Relaxed structures from a DFT study of gaseous PdCl; name: palladium monochloride

They can include metastable forms and fragments. An ion may have rearranged or come apart. Learned potentials proposed many of the starting structures.

The neutral form of PdCl (1 Cl and 1 Pd atoms, doublet), relaxed in ωB97X-D3(BJ):
2
pbc="F F F"
Pd 0.927 -0.299 -0.558
Cl -0.927 0.299 0.558

The cation of PdCl (1 Cl and 1 Pd atoms, charge +1, triplet), relaxed in ωB97X-D3(BJ):
2
pbc="F F F"
Pd 0.908 -0.262 -0.538
Cl -0.908 0.262 0.538

The anion of PdCl (1 Cl and 1 Pd atoms, charge -1, singlet), relaxed in ωB97X-D3(BJ):
2
pbc="F F F"
Pd 0.976 -0.281 -0.578
Cl -0.976 0.281 0.578
